Relaxed structures from a DFT study of gaseous (SiMe2O)3; name: hexamethylcyclotrisiloxane

They can include metastable forms and fragments. An ion may have rearranged or come apart. Learned potentials proposed many of the starting structures.

The neutral form of the molecule with SMILES C[Si]1(C)O[Si](C)(C)O[Si](C)(C)O1 (6 C, 18 H, 3 O and 3 Si atoms, singlet), relaxed in ωB97X-D3(BJ):
30
pbc="F F F"
C -1.926 -1.973 1.583
Si -1.486 -0.889 0.143
C -2.822 -0.857 -1.145
O -0.09 -1.434 -0.536
Si 1.369 -0.718 -0.793
C 2.695 -1.723 0.029
C 1.652 -0.543 -2.619
O 1.318 0.777 -0.108
Si 0.122 1.6 0.666
C -0.25 3.16 -0.268
C 0.648 1.939 2.414
O -1.217 0.644 0.677
H -2.846 -1.619 2.075
H -1.117 -1.971 2.33
H -2.088 -3.013 1.258
H -3.764 -0.471 -0.726
H -3.01 -1.868 -1.541
H -2.532 -0.209 -1.987
H 2.501 -1.81 1.109
H 2.736 -2.739 -0.394
H 3.683 -1.254 -0.105
H 0.851 0.057 -3.079
H 2.613 -0.043 -2.822
H 1.667 -1.528 -3.111
H -0.558 2.929 -1.3
H 0.637 3.812 -0.313
H -1.066 3.722 0.214
H 0.861 0.996 2.943
H -0.142 2.47 2.967
H 1.56 2.557 2.437

The cation of the molecule with SMILES C[Si]1(C)O[Si](C)(C)O[Si](C)(C)O1 (6 C, 18 H, 3 O and 3 Si atoms, charge +1, doublet), relaxed in ωB97X-D3(BJ):
30
pbc="F F F"
C -2.344 -2.155 1.356
Si -1.257 -0.988 0.452
C -2.487 -0.603 -1.31
O 0.038 -1.575 -0.261
Si 1.41 -0.701 -0.787
C 2.829 -1.252 0.248
C 1.589 -0.979 -2.597
O 0.993 0.86 -0.489
Si 0.09 1.635 0.645
C -0.721 3.115 -0.086
C 1.03 1.929 2.201
O -1.133 0.497 1.007
H -3.3 -1.681 1.619
H -1.817 -2.426 2.287
H -2.518 -3.068 0.77
H -3.375 -0.179 -0.827
H -2.558 -1.621 -1.709
H -1.82 0.094 -1.831
H 2.634 -1.098 1.32
H 3.04 -2.321 0.088
H 3.735 -0.685 -0.017
H 0.692 -0.661 -3.151
H 2.444 -0.402 -2.985
H 1.773 -2.043 -2.814
H -1.295 2.863 -0.991
H 0.038 3.862 -0.368
H -1.404 3.585 0.639
H 1.449 0.996 2.606
H 0.382 2.378 2.971
H 1.864 2.623 2.015

The neutral form of the molecule with SMILES [CH2][Si]1(C)O[Si](C)(C)O[Si](C)(C)O1 (6 C, 17 H, 3 O and 3 Si atoms, doublet), relaxed in ωB97X-D3(BJ):
29
pbc="F F F"
C 0.34 2.856 -0.558
Si 0.474 1.561 0.748
C 1.035 2.235 2.38
O 1.537 0.412 0.244
Si 1.248 -0.963 -0.618
C 2.246 -2.349 0.106
C 1.646 -0.663 -2.407
O -0.355 -1.309 -0.475
Si -1.617 -0.474 0.172
C -2.488 -1.537 1.417
C -2.742 0.081 -1.197
O -0.996 0.848 0.937
H 1.179 3.124 -1.21
H -0.57 3.446 -0.714
H 2.028 2.701 2.29
H 1.098 1.426 3.125
H 0.33 2.994 2.753
H 1.985 -2.501 1.164
H 3.323 -2.128 0.047
H 2.058 -3.29 -0.434
H 1.424 -1.553 -3.017
H 1.047 0.176 -2.796
H 2.71 -0.411 -2.537
H -3.321 -0.99 1.886
H -2.895 -2.443 0.942
H -1.793 -1.849 2.212
H -3.142 -0.781 -1.754
H -3.592 0.658 -0.8
H -2.196 0.722 -1.906

The cation of the molecule with SMILES [CH2][Si]1(C)O[Si](C)(C)O[Si](C)(C)O1 (6 C, 17 H, 3 O and 3 Si atoms, charge +1, singlet), relaxed in ωB97X-D3(BJ):
29
pbc="F F F"
C 0.697 3.088 0.928
Si 0.268 1.435 0.294
C 1.256 3.006 2.369
O 1.356 0.491 -0.339
Si 1.167 -1.137 -0.892
C 2.403 -2.155 0.005
C 1.328 -1.084 -2.724
O -0.36 -1.501 -0.422
Si -1.749 -0.722 -0.034
C -2.53 -1.454 1.457
C -2.838 -0.489 -1.497
O -1.189 0.854 0.411
H 1.441 3.528 0.244
H -0.211 3.712 0.889
H 2.17 2.396 2.418
H 0.518 2.589 3.07
H 1.511 4.017 2.718
H 2.269 -2.087 1.095
H 3.428 -1.836 -0.242
H 2.299 -3.213 -0.284
H 1.182 -2.091 -3.144
H 0.579 -0.418 -3.18
H 2.329 -0.735 -3.022
H -3.406 -0.865 1.77
H -2.872 -2.478 1.237
H -1.824 -1.506 2.3
H -3.203 -1.466 -1.854
H -3.715 0.126 -1.243
H -2.304 -0.005 -2.33

The anion of the molecule with SMILES [CH2][Si]1(C)O[Si](C)(C)O[Si](C)(C)O1 (6 C, 17 H, 3 O and 3 Si atoms, charge -1, singlet), relaxed in ωB97X-D3(BJ):
29
pbc="F F F"
C 1.154 -0.245 2.315
Si 1.578 -0.555 0.638
C 3.224 -1.244 0.019
O 0.467 -1.625 -0.071
Si -1.096 -1.198 -0.238
C -2.12 -1.581 1.271
C -1.793 -2.11 -1.72
O -1.207 0.417 -0.568
Si -0.026 1.569 -0.479
C -0.02 2.476 -2.12
C -0.441 2.761 0.892
O 1.428 0.861 -0.289
H 1.586 0.622 2.836
H 0.928 -1.088 2.985
H 3.408 -2.235 0.468
H 3.24 -1.346 -1.079
H 4.049 -0.579 0.325
H -1.682 -1.036 2.122
H -2.099 -2.66 1.498
H -3.17 -1.271 1.134
H -1.211 -1.869 -2.624
H -2.844 -1.83 -1.899
H -1.748 -3.201 -1.563
H 0.198 1.775 -2.942
H 0.752 3.264 -2.128
H -0.998 2.947 -2.316
H -0.431 2.2 1.839
H -1.435 3.216 0.741
H 0.309 3.567 0.953
